Relaxed crystal structures

Cs2KCd3P3 (P63/mcm), relaxed in r2SCAN:
{"group": "P6_3/mcm", "cell": {"a": 7.666, "c": 11.129}, "sites": [["K", "2b", 0, 0, 0], ["Cs", "4d", "1/3", "2/3", 0], ["Cd", "6g", 0.3306, 0, 0.25], ["P", "6g", 0.6684, 0, 0.25]]}

KMgAl2P3 (P42/mmc), relaxed in r2SCAN:
{"group": "P4_2/mmc", "cell": {"a": 6.933, "c": 6.826}, "sites": [["K", "2c", 0, 0.5, 0], ["Mg", "2e", 0, 0, 0.25], ["Al", "4k", 0.2438, 0.5, 0.5], ["P", "4j", 0.2634, 0, 0], ["P", "2f", 0.5, 0.5, 0.25]]}

KMgAl2P3 (Ama2), relaxed in r2SCAN:
{"group": "Ama2", "cell": {"a": 6.897, "b": 9.66, "c": 9.841}, "sites": [["K", "4b", 0.25, 0.7358, 0], ["Mg", "4b", 0.25, 0.1233, 0.1329], ["Al", "4b", 0.25, 0.3783, 0.8841], ["Al", "4a", 0, 0, 0.7489], ["P", "4a", 0, 0, 0.2748], ["P", "4b", 0.25, 0.1273, 0.8688], ["P", "4b", 0.25, 0.3856, 0.1261]]}

Cs2KCd3P3 (P-62m), relaxed in r2SCAN:
{"group": "P-62m", "cell": {"a": 7.65, "c": 5.59}, "sites": [["K", "1a", 0, 0, 0], ["Cs", "2c", "1/3", "2/3", 0], ["Cd", "3g", 0.3305, 0, 0.5], ["P", "3g", 0.6681, 0, 0.5]]}

Cs2KCd3P3 (P-62m), relaxed in r2SCANh:
{"group": "P-62m", "cell": {"a": 7.637, "c": 5.589}, "sites": [["K", "1a", 0, 0, 0], ["Cs", "2c", "1/3", "2/3", 0], ["Cd", "3g", 0.3305, 0, 0.5], ["P", "3g", 0.6681, 0, 0.5]]}

Cs2KMg3P3 (P-62m), relaxed in r2SCAN:
{"group": "P-62m", "cell": {"a": 7.556, "c": 5.673}, "sites": [["K", "1a", 0, 0, 0], ["Cs", "2c", "1/3", "2/3", 0], ["Mg", "3g", 0.3316, 0, 0.5], ["P", "3g", 0.6686, 0, 0.5]]}

KMgP (P-6m2), relaxed in r2SCAN:
{"group": "P-6m2", "cell": {"a": 4.328, "c": 5.192}, "sites": [["K", "1a", 0, 0, 0], ["Mg", "1d", "1/3", "2/3", 0.5], ["P", "1f", "2/3", "1/3", 0.5]]}

Cs2KCd3P3 (P4/nmm), relaxed in r2SCAN:
{"group": "P4/nmm", "origin": 2, "cell": {"a": 4.529, "c": 25.145}, "sites": [["Cd", "2a", 0.75, 0.25, 0], ["Cd", "4f", 0.75, 0.25, 0.3475], ["P", "2c", 0.25, 0.25, 0.0607], ["P", "2c", 0.25, 0.25, 0.4086], ["P", "2c", 0.25, 0.25, 0.7132], ["Cs", "2c", 0.25, 0.25, 0.2259], ["Cs", "2c", 0.25, 0.25, 0.8783], ["K", "2c", 0.25, 0.25, 0.5451]]}

Cs2KCd3P3 (P4/nmm), relaxed in r2SCAN:
{"group": "P4/nmm", "origin": 2, "cell": {"a": 4.527, "c": 25.412}, "sites": [["Cd", "2a", 0.75, 0.25, 0], ["Cd", "4f", 0.75, 0.25, 0.3279], ["P", "2c", 0.25, 0.25, 0.0607], ["P", "2c", 0.25, 0.25, 0.388], ["P", "2c", 0.25, 0.25, 0.7321], ["Cs", "2c", 0.25, 0.25, 0.2089], ["K", "2c", 0.25, 0.25, 0.8922], ["Cs", "2c", 0.25, 0.25, 0.5516]]}
